Relaxed structures: I4/mmm SrO2(001) on F-43m TiPtGe(110)

6 cells of SrO2(001) on 3 of TiPtGe(110), with [100] along [1-1-2]; the film is strained by +2.9% and −2.9% in the plane and +0.2% along its normal. The learned potential PET-MAD placed the film on the substrate, for up to three pairs of terminations. DFT then relaxed up to 6 Å on each side of the interface, with the rest of the substrate held and the rest of the film rigid, and the same atoms of each slab alone.

The interface (33 Ge, 72 O, 33 Pt, 36 Sr and 33 Ti atoms), relaxed in r2SCAN+rVV10:
207
Lattice="4.1981 5.937 0 -8.3962 5.937 0 0 0 56" pbc="T T F"
Ge -4.197 2.986 7.176
Ge 0.001 2.986 7.176
Ge -4.197 8.923 7.176
Pt -2.098 4.435 7.341
Pt 2.1 4.435 7.341
Ti -4.196 5.911 7.268
Ti 0.002 5.911 7.268
Pt -2.098 10.372 7.341
Ti -4.196 11.848 7.268
Pt -0.002 1.472 9.333
Ti -2.098 2.956 9.297
Ge -6.296 5.959 9.336
Ge -2.098 5.959 9.336
Ge 2.1 5.959 9.336
Pt -4.2 7.409 9.333
Pt -0.002 7.409 9.333
Ti -6.296 8.893 9.297
Ti -2.098 8.893 9.297
Ti 0.001 0.004 11.416
Ge -4.198 2.973 11.417
Ge 0 2.973 11.417
Pt -6.299 4.459 11.402
Pt -2.101 4.459 11.402
Pt 2.098 4.459 11.402
Ti -4.197 5.941 11.416
Ti 0.001 5.941 11.416
Ge -4.198 8.91 11.417
Pt 0 1.484 13.501
Ti -2.099 2.969 13.501
Ti 2.099 2.969 13.501
Ge -6.297 5.937 13.501
Ge -2.099 5.937 13.501
Ge 2.099 5.937 13.501
Pt -4.198 7.421 13.501
Pt 0 7.421 13.501
Ti -2.099 8.905 13.501
Ti 0 0 15.6
Ge -4.198 2.969 15.6
Ge 0 2.969 15.6
Pt -6.297 4.453 15.6
Pt -2.099 4.453 15.6
Pt 2.099 4.453 15.6
Ti -4.198 5.937 15.6
Ti 0 5.937 15.6
Ge -4.198 8.905 15.6
Pt 0 1.484 17.699
Ti -2.099 2.969 17.699
Ti 2.099 2.969 17.699
Ge -6.297 5.937 17.699
Ge -2.099 5.937 17.699
Ge 2.099 5.937 17.699
Pt -4.198 7.421 17.699
Pt 0 7.421 17.699
Ti -2.099 8.905 17.699
Ti 0 0 19.798
Ge -4.198 2.969 19.798
Ge 0 2.969 19.798
Pt -6.297 4.453 19.798
Pt -2.099 4.453 19.798
Pt 2.099 4.453 19.798
Ti -4.198 5.937 19.798
Ti 0 5.937 19.798
Ge -4.198 8.905 19.798
Pt 0 1.484 21.897
Ti -2.099 2.969 21.897
Ti 2.099 2.969 21.897
Ge -6.297 5.937 21.897
Ge -2.099 5.937 21.897
Ge 2.099 5.937 21.897
Pt -4.198 7.421 21.897
Pt 0 7.421 21.897
Ti -2.099 8.905 21.897
Ge 0.007 2.972 23.988
Pt -2.098 4.448 23.997
Pt 2.099 4.471 24.019
Ti -4.205 5.906 23.971
Ti 0.002 5.929 24.024
Ti 4.19 5.939 24.007
Ge -4.216 8.917 23.965
Ge -0.001 8.901 23.974
Pt -2.11 10.382 23.965
Ge -6.263 5.968 26.001
Ge -2.139 6.02 26.036
Pt -4.242 7.431 26.012
Ti -2.101 8.85 26.039
Pt 0.028 1.499 26.096
Ti -2.105 2.99 26.102
Pt 0.02 7.442 26.079
Ti 2.087 3.002 26.156
Ge 2.088 5.999 26.158
Ge -4.252 9.09 27.941
Ge -4.149 3.193 28.028
Pt -2.114 10.295 27.965
Ge -0.055 3.157 28.098
Pt -2.167 4.576 28.066
Pt 2.062 4.534 28.194
Ti 0.112 0.235 28.306
Ti 0.433 6.639 28.906
Ti -4.567 6.108 29.069
O -1.232 6.201 29.102
O -6.473 6.181 29.222
O -0.404 1.689 29.269
O -4.07 7.842 29.304
O -4.89 10.736 30.697
O -1.434 3.837 30.807
O -4.262 5.689 30.846
O 0.775 6.813 30.751
Sr -3.904 3.3 31.376
Sr 0.995 4.206 31.427
Sr -1.814 6.342 31.408
Sr -1.03 1.431 31.547
Sr -6.753 5.335 31.538
Sr -4.579 8.405 31.582
O -2.08 8.773 32.01
O -7.007 7.826 32.077
O 3.364 4.92 32.217
O -1.541 3.932 32.298
O -1.201 1.341 34.017
O -3.858 3.352 33.998
O 1.01 4.471 34.005
O -6.593 5.351 34.011
O -1.789 6.307 34.002
O -4.558 8.211 34.015
Sr -7.042 7.824 34.544
Sr -2.117 8.796 34.514
Sr -1.425 3.847 34.738
Sr -4.925 10.771 34.785
Sr -4.234 5.825 34.946
Sr 0.647 6.827 34.936
O -1.087 1.377 35.495
O -3.885 3.356 35.495
O 1.012 4.346 35.495
O -6.684 5.335 35.495
O -1.786 6.325 35.495
O -4.585 8.304 35.495
O -1.437 3.852 37.323
O -4.236 5.831 37.323
O 0.662 6.82 37.323
O -7.035 7.81 37.323
O -2.137 8.799 37.323
O -4.936 10.778 37.323
Sr -1.087 1.378 38.073
Sr -3.885 3.357 38.073
Sr 1.013 4.347 38.073
Sr -6.684 5.336 38.073
Sr -1.786 6.326 38.073
Sr -4.585 8.305 38.073
O -1.436 3.851 38.822
O -4.235 5.83 38.822
O 0.663 6.82 38.822
O -7.034 7.809 38.822
O -2.136 8.799 38.822
O -4.935 10.778 38.822
O -1.087 1.378 40.65
O -3.886 3.357 40.65
O 1.012 4.347 40.65
O -6.685 5.336 40.65
O -1.787 6.325 40.65
O -4.586 8.305 40.65
Sr -1.436 3.852 41.4
Sr -4.235 5.831 41.4
Sr 0.663 6.82 41.4
Sr -7.034 7.81 41.4
Sr -2.136 8.799 41.4
Sr -4.935 10.778 41.4
O -1.087 1.377 42.149
O -3.885 3.356 42.149
O 1.012 4.346 42.149
O -6.684 5.335 42.149
O -1.786 6.325 42.149
O -4.585 8.304 42.149
O -1.437 3.852 43.978
O -4.236 5.831 43.978
O 0.662 6.82 43.978
O -7.035 7.81 43.978
O -2.137 8.799 43.978
O -4.936 10.778 43.978
Sr -1.092 1.379 44.717
Sr -3.891 3.358 44.717
Sr 1.007 4.348 44.717
Sr -6.69 5.337 44.717
Sr -1.792 6.327 44.717
Sr -4.591 8.306 44.717
O -1.446 3.856 45.468
O -4.244 5.835 45.468
O 0.654 6.825 45.468
O -7.043 7.814 45.468
O -2.145 8.804 45.468
O -4.944 10.783 45.468
O -1.09 1.376 47.306
O -3.889 3.355 47.306
O 1.009 4.344 47.306
O -6.688 5.334 47.306
O -1.79 6.323 47.306
O -4.589 8.302 47.306
Sr -1.439 3.848 48.017
Sr -4.238 5.827 48.017
Sr 0.66 6.817 48.017
Sr -7.037 7.806 48.017
Sr -2.139 8.796 48.017
Sr -4.938 10.775 48.017
O -1.09 1.372 48.814
O -3.888 3.351 48.814
O 1.009 4.341 48.814
O -6.687 5.33 48.814
O -1.789 6.32 48.814
O -4.588 8.299 48.814

The strained slab of I4/mmm SrO2(001) alone (72 O and 36 Sr atoms), relaxed in r2SCAN+rVV10:
108
Lattice="4.1981 5.937 0 -8.3962 5.937 0 0 0 32" pbc="T T F"
O -1.44 3.818 6.94
O -4.238 5.797 6.94
O 0.659 6.786 6.94
O -7.037 7.776 6.94
O -2.139 8.765 6.94
O -4.938 10.744 6.94
Sr -1.09 1.344 7.74
Sr -3.888 3.324 7.74
Sr 1.009 4.313 7.74
Sr -6.687 5.303 7.74
Sr -1.789 6.292 7.74
Sr -4.588 8.271 7.74
O -1.44 3.819 8.442
O -4.239 5.798 8.442
O 0.658 6.787 8.442
O -7.038 7.777 8.442
O -2.14 8.766 8.442
O -4.939 10.745 8.442
O -1.094 1.349 10.274
O -3.892 3.328 10.274
O 1.006 4.318 10.274
O -6.691 5.308 10.274
O -1.793 6.297 10.274
O -4.592 8.276 10.274
Sr -1.441 3.82 11.011
Sr -4.239 5.799 11.012
Sr 0.659 6.789 11.011
Sr -7.038 7.778 11.011
Sr -2.14 8.768 11.011
Sr -4.939 10.747 11.012
O -1.088 1.344 11.759
O -3.887 3.323 11.759
O 1.011 4.313 11.759
O -6.686 5.302 11.759
O -1.788 6.292 11.759
O -4.587 8.271 11.759
O -1.439 3.819 13.587
O -4.238 5.798 13.587
O 0.66 6.787 13.587
O -7.036 7.777 13.587
O -2.138 8.766 13.587
O -4.937 10.745 13.587
Sr -1.088 1.345 14.337
Sr -3.887 3.324 14.337
Sr 1.011 4.314 14.337
Sr -6.685 5.303 14.337
Sr -1.788 6.293 14.337
Sr -4.586 8.271 14.337
O -1.438 3.818 15.086
O -4.237 5.797 15.086
O 0.661 6.787 15.086
O -7.035 7.776 15.086
O -2.138 8.766 15.086
O -4.936 10.745 15.086
O -1.089 1.345 16.915
O -3.888 3.324 16.915
O 1.01 4.314 16.915
O -6.686 5.303 16.915
O -1.789 6.293 16.915
O -4.587 8.271 16.915
Sr -1.438 3.819 17.664
Sr -4.237 5.798 17.664
Sr 0.661 6.787 17.664
Sr -7.035 7.777 17.664
Sr -2.138 8.766 17.664
Sr -4.936 10.745 17.664
O -1.088 1.344 18.414
O -3.887 3.323 18.414
O 1.011 4.313 18.414
O -6.686 5.302 18.414
O -1.788 6.292 18.414
O -4.587 8.271 18.414
O -1.439 3.819 20.242
O -4.238 5.798 20.242
O 0.66 6.787 20.242
O -7.036 7.777 20.242
O -2.138 8.766 20.242
O -4.937 10.745 20.242
Sr -1.094 1.346 20.981
Sr -3.893 3.325 20.981
Sr 1.005 4.315 20.981
Sr -6.691 5.304 20.981
Sr -1.793 6.294 20.981
Sr -4.592 8.273 20.981
O -1.447 3.823 21.733
O -4.246 5.802 21.733
O 0.652 6.792 21.733
O -7.044 7.781 21.733
O -2.147 8.771 21.733
O -4.945 10.75 21.733
O -1.092 1.343 23.571
O -3.89 3.322 23.571
O 1.007 4.311 23.571
O -6.689 5.301 23.571
O -1.791 6.29 23.571
O -4.59 8.269 23.571
Sr -1.441 3.815 24.281
Sr -4.24 5.794 24.281
Sr 0.658 6.784 24.281
Sr -7.038 7.773 24.281
Sr -2.141 8.763 24.281
Sr -4.939 10.742 24.281
O -1.091 1.339 25.079
O -3.89 3.318 25.079
O 1.008 4.308 25.079
O -6.689 5.297 25.079
O -1.791 6.287 25.079
O -4.59 8.266 25.079
